Relaxed structures: amorphous Sb42Ge13Se34Te11

A learned potential made each cell by melting and quenching, and DFT then relaxed it at 0 K.

A cell of the glass, with its volume free (13 Ge, 42 Sb, 34 Se and 11 Te atoms), relaxed in r2SCAN+rVV10:
100
Lattice="14.4889 0 0 0 14.4889 0 0 0 14.4889" pbc="T T T"
Se 5.147 3.536 0.044
Sb 0.573 11.702 0.228
Ge 8.207 4.558 0.509
Sb 11.786 3.048 0.875
Sb 9.664 8.549 1.103
Sb 2.388 9.539 1.065
Se 11.975 10.628 1.081
Se 10.503 5.298 1.182
Se 6.042 0.254 1.57
Se 3.832 6.522 1.578
Sb 7.242 7.016 1.622
Te 1.358 3.451 1.766
Sb 0.292 7.702 1.834
Sb 11.465 12.983 2.124
Ge 13.622 0.168 2.209
Sb 9.856 1.424 2.303
Sb 4.677 12.253 2.277
Sb 3.034 0.145 2.409
Sb 8.304 10.769 2.441
Se 0.915 13.031 2.748
Te 7.53 2.92 2.985
Sb 13.431 9.759 3.318
Sb 13.187 2.83 3.418
Sb 2.29 5.516 3.5
Se 2.948 10.36 3.454
Sb 6.348 8.98 3.748
Se 4.196 3.68 3.917
Se 12.763 5.467 4.133
Sb 11.175 8.146 4.109
Sb 8.197 5.552 4.223
Se 11.066 1.878 4.665
Ge 5.633 12.779 4.806
Te 8.084 13.807 4.83
Te 11.695 12.536 4.87
Sb 9.618 10.419 4.999
Ge 5.642 5.137 5.183
Se 0.883 1.158 5.301
Se 4.306 7.132 5.574
Se 7.892 8.013 5.638
Se 0.265 8.719 5.666
Sb 7.277 1.88 5.838
Sb 9.375 4.079 6.403
Sb 5.707 10.57 6.371
Sb 0.423 11.407 6.356
Se 4.435 14.292 6.366
Sb 2.83 2.441 6.456
Sb 12.322 5.09 6.62
Sb 12.328 7.989 6.809
Te 1.292 4.887 6.85
Ge 0.477 14.24 7.285
Se 5.523 4.106 7.367
Ge 3.033 10.935 7.422
Se 12.631 0.626 7.721
Sb 7.754 12.254 7.689
Sb 3.649 6.15 7.922
Se 11.23 11.29 8.179
Sb 7.817 5.718 8.282
Se 2.28 8.675 8.281
Se 9.896 7.527 8.427
Se 7.821 1.289 8.503
Ge 13.567 10.98 8.734
Sb 5.755 14.139 8.651
Te 2.033 1.22 9.058
Sb 14.251 3.055 9.257
Sb 13.754 8.431 9.687
Se 10.85 3.833 9.874
Te 3.369 11.771 9.978
Ge 12.693 14.467 9.972
Te 5.789 8.078 10.224
Se 7.917 11.151 10.163
Ge 3.46 9.215 10.339
Ge 10.201 11.676 10.288
Sb 8.139 3.688 10.359
Se 14.206 12.697 10.351
Se 10.334 14.15 10.586
Se 5.1 3.876 10.709
Te 0.979 5.227 10.658
Sb 11.054 8.057 10.68
Se 13.445 1.703 11.395
Sb 11.221 5.359 11.903
Se 5.576 0.227 12.155
Sb 5.259 6.212 12.347
Se 2.402 8.277 12.251
Sb 0.113 9.565 12.268
Se 11.253 11.038 12.295
Ge 4.667 2.386 12.522
Sb 8.159 5.844 12.554
Se 2.302 2.077 12.658
Sb 8.467 8.811 12.872
Sb 13.96 5.013 13.024
Sb 10.601 13.591 13.256
Se 2.643 12.659 13.425
Te 9.036 1.804 13.633
Se 8.273 12.539 13.64
Sb 13.186 7.695 13.917
Ge 7.106 0.112 14.002
Te 5.927 8.769 14.171
Ge 2.092 0.304 14.326
Se 14.177 0.543 14.345
Sb 2.837 4.869 14.269

A cell of the glass, with its volume free (13 Ge, 42 Sb, 34 Se and 11 Te atoms), relaxed in r2SCAN+rVV10:
100
Lattice="14.5186 0 0 0 14.5186 0 0 0 14.5186" pbc="T T T"
Sb 6.042 4.885 0.043
Se 14.058 6.212 0.033
Sb 5.959 0.099 0.147
Te 11.153 7.999 0.516
Se 1.128 9.922 0.503
Sb 1.91 13.948 0.517
Te 3.996 7.171 0.736
Se 8.061 12.984 0.975
Se 4.252 12.708 1.093
Sb 9.311 10.129 1.299
Sb 8.679 2.614 2.026
Sb 3.91 2.847 1.969
Sb 5.588 9.31 2.037
Sb 12.292 12.068 2.036
Se 14.479 2.527 2.112
Se 10.992 4.134 2.056
Sb 0.688 11.878 2.184
Ge 9.078 6.511 2.264
Se 5.983 1.294 2.563
Sb 14.279 6.083 2.611
Ge 12.374 8.005 2.824
Sb 1.898 0.969 2.999
Se 1.586 7.848 3.188
Se 7.869 8.614 3.206
Te 7.278 4.689 3.351
Se 12.65 14.321 3.373
Ge 4.392 13.189 3.696
Se 12.527 10.165 3.859
Se 6.397 11.805 4.034
Sb 8.007 13.902 4.33
Se 10.881 7.133 4.487
Sb 10.766 4.269 4.663
Te 2.911 11.026 4.666
Se 2.384 4.147 4.914
Te 5.041 7.433 5.108
Se 9.78 1.732 5.235
Se 13.267 3.772 5.217
Ge 0.834 12.858 5.261
Ge 11.259 14.38 5.297
Se 9.897 12.455 5.498
Sb 4.308 2.543 5.744
Sb 1.014 7.975 5.71
Ge 2.94 6.135 6.137
Sb 13.262 6.162 6.403
Sb 6.372 0.037 6.617
Sb 6.191 4.536 6.72
Se 13.824 11.431 6.698
Ge 4.252 11.476 6.96
Se 1.983 14.297 6.959
Se 8.652 7.565 7.088
Se 12.551 0.562 7.18
Sb 4.627 8.817 7.585
Se 12.019 8.683 7.846
Sb 7.684 2.272 8.008
Sb 0.469 2.737 7.961
Sb 7.418 12.327 8.11
Se 0.453 5.335 8.35
Ge 13.314 13.112 8.313
Sb 3.398 2.571 8.519
Sb 3.989 5.396 8.515
Te 11 4.677 8.667
Ge 7.028 8.305 8.664
Ge 2.403 11.055 8.668
Ge 10.34 7.276 8.775
Ge 1.223 13.294 9.047
Sb 9.507 14.05 9.063
Sb 1.412 8.606 9.22
Sb 13.429 9.932 9.708
Se 11.453 12.362 9.679
Sb 5.168 13.116 9.803
Te 5.888 1.957 10.165
Te 7.29 6.013 10.195
Se 8.042 9.794 10.252
Se 4.191 10.706 10.312
Sb 13.089 5.252 10.574
Sb 14.413 2.635 10.864
Te 2.093 0.204 11.012
Ge 9.675 3.646 11.026
Se 11.208 1.623 11.288
Sb 9.398 7.825 11.265
Se 1.678 4.521 11.506
Sb 8.253 0.177 11.607
Sb 5.043 5.244 11.805
Se 12.673 8.494 11.783
Sb 1.615 8.283 12.079
Se 14.234 12.116 12.106
Se 6.433 12.855 12.084
Sb 4.462 7.997 12.569
Se 11.179 4.963 12.662
Sb 2.019 11.097 12.824
Te 10.217 11.212 12.857
Sb 12.866 10.416 13.629
Te 3.8 2.085 13.761
Sb 11.417 2.544 13.755
Sb 9.918 13.798 13.895
Se 7.97 2.987 14.015
Sb 14.283 1.9 14.056
Sb 1.359 4.285 14.12
Sb 7.142 9.309 14.079
Se 7.92 6.77 14.276

A cell of the glass, with its volume free (13 Ge, 42 Sb, 34 Se and 11 Te atoms), relaxed in r2SCAN+rVV10:
100
Lattice="14.5211 0 0 0 14.5211 0 0 0 14.5211" pbc="T T T"
Se 2.177 4.192 0.104
Se 14.397 14.234 0.127
Se 1.761 8.109 0.184
Ge 5.275 0.047 0.284
Se 12.38 7.839 0.301
Sb 9.157 3.624 0.522
Sb 7.525 11.806 0.625
Sb 4.679 6.222 0.934
Sb 9.587 0.803 0.985
Ge 3.962 12.48 0.96
Se 7.134 7.091 1.25
Se 5.359 10.499 1.445
Sb 0.645 10.917 1.511
Se 5.266 3.795 1.829
Sb 11.58 4.107 2.041
Te 12.414 11.741 2.163
Ge 1.595 3.894 2.453
Ge 1.624 7.549 2.498
Sb 7.374 14.147 2.508
Te 9.189 10.068 2.611
Se 0.099 2.027 2.716
Sb 10.256 6.641 2.762
Se 2.253 12.684 2.773
Sb 7.796 3.222 3.101
Se 0.183 5.754 3.062
Sb 11.54 0.266 3.152
Se 3.838 7.167 3.288
Se 0.585 9.349 3.661
Se 3.774 1.246 3.792
Ge 3.749 3.69 3.79
Sb 6.822 9.588 4.014
Te 10.502 2.679 4.43
Sb 7.979 5.835 4.388
Sb 9.441 13.123 4.359
Sb 3.472 10.938 4.596
Sb 12.069 7.522 4.782
Sb 6.059 12.269 4.867
Sb 0.65 1.206 5.209
Sb 10.844 10.121 5.333
Ge 5.142 5.011 5.612
Te 13.094 13.814 5.723
Sb 13.515 3.495 5.895
Se 6.37 2.91 6.032
Sb 4.733 0.877 6.165
Te 8.837 0.356 6.532
Te 8.417 9.225 6.488
Te 2.611 12.606 6.679
Sb 8.952 4.59 6.849
Se 4.107 8.821 6.865
Te 11.429 5.986 7.044
Sb 1.363 4.842 7.106
Se 0.324 7.298 7.107
Sb 0.435 10.877 7.323
Se 2.969 2.248 7.614
Sb 7.224 11.897 7.604
Sb 11.398 0.199 7.92
Se 11.82 10.107 7.877
Ge 1.965 8.749 8.038
Se 12.418 2.603 8.11
Sb 4.625 5.526 8.423
Te 7.358 6.386 8.601
Sb 4.672 10.677 8.709
Sb 1.456 0.501 8.89
Te 6.011 14.362 9.079
Sb 10.312 8.407 9.159
Se 5.42 3.29 9.578
Sb 0.087 4.945 9.711
Se 0.549 11.532 9.814
Se 9.471 12.409 9.906
Se 9.806 1.702 10.241
Se 5.032 8.804 10.525
Sb 12.562 11.508 10.636
Se 13.149 14.112 10.631
Sb 3.592 14.105 10.703
Te 12.577 8.062 10.828
Sb 2.441 8.702 10.76
Sb 8.524 10.237 10.846
Sb 0.895 2.473 10.982
Sb 7.344 4.172 11.118
Sb 2.426 5.843 11.159
Sb 7.865 14.435 11.353
Ge 11.475 0.882 11.755
Sb 3.851 2.275 11.953
Se 12.224 4.725 12.172
Se 5.731 5.739 12.492
Se 9.427 6.399 12.645
Se 6.629 2.047 12.67
Ge 11.058 8.13 12.919
Ge 1.604 13.666 12.912
Sb 13.226 2.492 13.012
Se 13.598 10.93 13.008
Se 9.819 10.151 13.136
Se 6.019 12.912 13.053
Sb 7.278 7.74 13.231
Sb 10.235 13.602 13.304
Ge 0.926 6.018 13.618
Se 2.659 11.565 13.7
Se 2.996 0.88 14.174
Ge 12.637 12.708 14.239
Ge 13.068 5.496 14.389

A cell of the glass, with its volume free (13 Ge, 42 Sb, 34 Se and 11 Te atoms), relaxed in r2SCAN+rVV10:
100
Lattice="14.5512 0 0 0 14.5512 0 0 0 14.5512" pbc="T T T"
Ge 2.483 2.393 0.098
Sb 7.298 6.242 0.094
Se 0.464 0.545 0.231
Sb 4.973 11.148 0.336
Ge 10.222 8.91 0.664
Te 4.515 4.513 1.041
Sb 0.493 4.865 1.09
Sb 12.158 2.547 1.272
Sb 9.533 3.888 1.515
Se 3.815 1.032 1.666
Se 2.317 12.049 1.683
Sb 8.305 10.309 1.869
Te 11.468 6.979 1.95
Sb 4.344 8.803 1.951
Ge 1.786 14.427 2.148
Se 13.922 10.003 2.249
Se 5.836 12.615 2.242
Sb 6.998 7.789 2.532
Te 7.764 1.876 2.692
Sb 10.757 0.594 2.928
Sb 2.603 5.653 2.916
Se 13.286 4.317 2.954
Se 12.876 13.433 3.257
Ge 1.431 9.132 3.365
Ge 0.026 0.851 3.742
Sb 12.679 8.584 4.001
Sb 5.211 10.636 4.133
Sb 2.113 3.08 4.224
Se 0.247 7.172 4.492
Se 10.122 11.705 4.532
Se 5.904 4.812 4.69
Ge 7.737 3.334 4.883
Se 9.924 4.386 4.858
Te 5.141 0.338 5.101
Sb 11.668 2.413 5.055
Sb 3.109 12.493 5.211
Se 0.957 10.645 5.329
Se 9.031 8.338 5.358
Te 4.13 8.116 5.66
Sb 12.292 12.761 5.724
Se 0.371 14.41 6.016
Sb 4.237 3.152 6.241
Sb 0.33 4.263 6.186
Ge 9.095 10.499 6.287
Te 10.603 0.334 6.703
Se 6.904 11.222 6.926
Ge 2.349 9.505 6.954
Sb 7.02 0.009 7.125
Se 7.705 2.574 7.156
Sb 7.917 7.055 7.285
Ge 0.382 1.817 7.415
Se 2.53 5.14 7.372
Se 12.045 7.049 7.877
Sb 5.865 9.009 8.037
Sb 13.319 9.326 7.996
Sb 3.268 11.756 8.108
Se 1.055 8.093 8.338
Se 10.279 10.575 8.344
Se 2.567 1.584 8.372
Se 0.715 12.261 8.658
Te 11.652 3.703 9.013
Ge 13.228 1.675 9.254
Sb 9.73 8.186 9.299
Ge 1.794 3.776 9.394
Te 5.453 0.154 9.502
Se 4.646 6.616 9.488
Sb 11.725 13.995 9.49
Ge 12.167 6.066 10.347
Sb 9.53 1.121 10.448
Se 7.357 9.285 10.441
Sb 6.764 3.198 10.552
Se 12.893 9.543 10.551
Se 8.102 5.494 10.842
Sb 7.681 13.443 10.764
Sb 4.016 4.139 11.044
Ge 6.363 7.164 10.99
Sb 0.347 11.188 11.013
Te 0.29 6.202 11.172
Se 14.495 1.642 11.26
Sb 2.516 9.3 11.57
Sb 4.247 11.613 11.987
Se 12.441 13.387 12.073
Sb 10.331 11.816 12.401
Se 3.764 1.839 12.47
Se 2.402 13.278 12.558
Sb 0.001 3.809 12.692
Sb 10.815 1.134 13.04
Te 9.505 7.415 13.237
Se 12.163 4.809 13.255
Sb 5.298 7.823 13.317
Sb 6.693 14.154 13.345
Sb 6.404 2.485 13.374
Sb 3.288 5.794 13.365
Se 9.111 3.197 13.569
Se 1.49 9.443 13.946
Se 7.376 10.477 13.994
Sb 13.457 6.982 14.087
Sb 0.697 12.098 14.205
Te 11.989 10.593 14.305
Sb 9.305 13.651 14.421

A cell of the glass, with its volume free (13 Ge, 42 Sb, 34 Se and 11 Te atoms), relaxed in r2SCAN+rVV10:
100
Lattice="14.5961 0 0 0 14.5961 0 0 0 14.5961" pbc="T T T"
Ge 2.98 11.867 0.047
Sb 7.687 12.846 0.081
Sb 13.945 12.286 0.638
Sb 5.109 4.292 0.721
Sb 1.124 10.011 0.815
Sb 11.181 7.026 0.863
Se 9.852 14.019 0.926
Se 3.362 6.269 1.143
Se 1.593 2.712 1.159
Ge 13.894 3.485 1.235
Sb 8.075 10.41 1.604
Sb 5.231 9.738 1.84
Se 4.508 12.27 1.893
Te 9.333 3.859 2.01
Sb 8.592 6.598 2.109
Se 14.281 5.671 2.19
Ge 1.895 4.791 2.251
Ge 10.992 11.005 2.251
Se 6.984 0.605 2.589
Sb 4.443 0.801 2.606
Se 12.681 1.984 2.574
Se 12.089 8.767 2.564
Se 12.872 12.398 2.994
Se 6.007 4.64 3.338
Se 2.004 10.131 3.281
Sb 11.409 3.994 3.897
Ge 7.763 11.448 4.09
Sb 10.311 0.109 4.349
Ge 4.539 2.9 4.287
Ge 4.363 6.385 4.32
Sb 0.267 8.375 4.296
Sb 1.351 13.079 4.473
Se 2.584 4.463 4.572
Sb 5.477 10.109 4.78
Sb 4.239 13.253 4.755
Se 9.791 10.381 4.97
Sb 7.529 13.966 5.094
Se 1.161 0.955 5.38
Se 9.67 6.098 5.404
Se 10.452 2.354 5.705
Se 13.704 10.209 5.741
Se 13.444 6.059 5.901
Sb 7.764 4.002 5.966
Se 2.155 7.924 6.175
Sb 7.336 8.281 6.198
Se 11.606 13.576 6.265
Te 5.338 2.29 6.644
Te 5.742 5.96 6.732
Ge 10.113 11.828 6.875
Sb 1.772 11.718 7.029
Sb 12.182 8.585 7.08
Ge 0.541 6.632 7.38
Se 7.979 12.519 7.496
Te 3.875 13.6 7.63
Ge 0.798 0.865 7.718
Se 13.495 2.415 7.701
Sb 10.522 5.787 7.837
Sb 5.676 9.857 8.137
Se 1.777 4.864 8.349
Te 14.4 13.086 8.521
Sb 8.91 3.569 8.626
Se 11.352 10.708 8.556
Sb 3.821 7.772 8.825
Se 13.913 7.943 9.035
Ge 14.428 3.902 9.341
Sb 9.084 8.313 9.368
Sb 2.712 1.363 9.516
Se 10.115 14.378 9.619
Sb 2.093 9.715 10.1
Sb 12.49 0.93 10.244
Sb 7.751 5.766 10.152
Sb 12.46 5.428 10.313
Sb 3.962 11.883 10.534
Sb 6.774 9.485 10.838
Te 6.447 0.202 11.002
Se 11.213 3.105 10.959
Se 11.031 8.525 11.197
Sb 1.573 13.527 11.199
Te 0.636 2.379 11.261
Sb 5.151 7.144 11.364
Ge 8.982 14.294 11.672
Ge 6.736 2.899 11.762
Sb 12.139 11.842 12
Te 1.656 5.843 12.104
Se 0.089 11.219 12.218
Se 8.915 12.028 12.434
Te 4.106 2.968 12.517
Sb 2.801 8.433 12.61
Sb 8.891 5.403 12.813
Sb 13.623 6.168 12.959
Te 12.606 14.532 12.989
Te 4.937 10.947 13.149
Sb 9.573 8.197 13.319
Sb 5.187 0.602 13.707
Sb 10.021 1.248 13.672
Se 12.893 3.749 13.706
Se 2.292 14.026 13.887
Se 7.315 2.263 14.15
Sb 6.717 6.54 14.342
Se 12.063 10.643 14.341

A cell of the glass, with its volume free (13 Ge, 42 Sb, 34 Se and 11 Te atoms), relaxed in r2SCAN+rVV10:
100
Lattice="14.4549 0 0 0 14.4549 0 0 0 14.4549" pbc="T T T"
Sb 12.489 7.267 0.001
Te 13.841 2.438 0.451
Se 10.951 5.277 0.779
Sb 7.575 4.161 1.036
Sb 1.97 5.343 0.977
Te 6.806 9.71 1.281
Sb 9.342 12.147 1.449
Sb 2.563 0.167 1.451
Ge 4.437 6.201 1.568
Sb 11.03 0.107 1.675
Sb 0.276 7.437 1.883
Sb 10.827 8.606 2.015
Se 5.1 3.821 2.138
Sb 0.814 12.498 2.194
Se 2.326 10.314 2.262
Se 12.727 10.418 2.265
Sb 5.131 11.731 2.319
Se 8.27 6.116 2.723
Se 7.349 13.407 2.656
Sb 13.18 5.316 3.079
Ge 1.167 2.438 3.608
Se 4.58 7.401 3.634
Se 11.221 3.123 3.732
Sb 4.167 0.045 3.906
Sb 7.181 8.627 3.925
Ge 9.846 1.131 3.957
Sb 11.689 12.132 4.113
Se 14.005 0.69 4.166
Te 7.566 2.467 4.48
Sb 11.57 7.275 4.502
Sb 9.264 4.83 4.935
Sb 13.921 8.992 4.906
Te 9.726 10.173 4.886
Se 0.162 4.323 5.046
Ge 2.437 6.93 5.075
Se 2.624 12.819 5.184
Sb 7.766 12.347 5.282
Se 5.887 10.55 5.353
Ge 12.825 2.322 5.611
Sb 2.976 2.028 5.708
Sb 4.982 4.229 5.92
Se 2.812 9.276 5.953
Te 10.556 14.452 6.242
Sb 13.243 11.378 6.325
Te 7.106 6.479 6.376
Te 5.948 14.133 6.89
Se 3.325 5.793 7.133
Se 14.245 7.561 7.237
Sb 3.102 14.111 7.4
Sb 8.285 1.667 7.555
Se 9.901 3.813 7.788
Ge 1.611 8.947 7.927
Sb 5.922 8.715 8.025
Se 14.145 14.389 8.096
Se 13.444 4.019 8.341
Sb 10.286 7.574 8.366
Te 5.82 3.287 8.502
Sb 8.568 9.884 8.522
Sb 12.51 9.509 8.762
Sb 8.011 5.325 8.948
Se 0.997 11.078 8.9
Se 4.674 11.202 8.868
Ge 14.354 1.998 9.165
Se 2.168 2.641 9.531
Sb 1.051 5.031 9.59
Se 2.775 8.066 9.8
Sb 6.65 12.728 9.889
Te 11.1 11.797 9.987
Te 8.945 0.678 10.329
Se 6.205 7.515 10.431
Se 4.909 0.022 10.658
Sb 2.906 10.524 10.726
Sb 13.839 13.384 10.711
Ge 11.044 7.059 10.963
Se 13.186 8.109 10.995
Ge 7.835 9.197 11.012
Se 13.274 1.488 11.269
Sb 6.658 1.969 11.344
Sb 11.027 4.287 11.307
Se 8.502 4.491 11.808
Se 0.062 4.679 12.028
Se 1.691 13.59 12.314
Sb 4.653 4.872 12.353
Sb 6.633 11.163 12.419
Se 9.532 8.302 12.483
Ge 0.872 2.357 12.65
Sb 11.149 10.91 12.706
Sb 2.282 6.605 12.879
Sb 8.921 12.76 13.122
Se 0.652 10.116 13.257
Se 4.082 8.639 13.406
Se 12.581 13.193 13.417
Ge 11.641 3.425 13.873
Ge 0.337 12.402 13.933
Sb 6.359 6.43 14.098
Te 6.448 1.264 14.161
Sb 4.239 12.829 14.208
Se 9.962 1.723 14.341
Ge 2.821 10.437 14.34
Sb 4 2.832 14.357
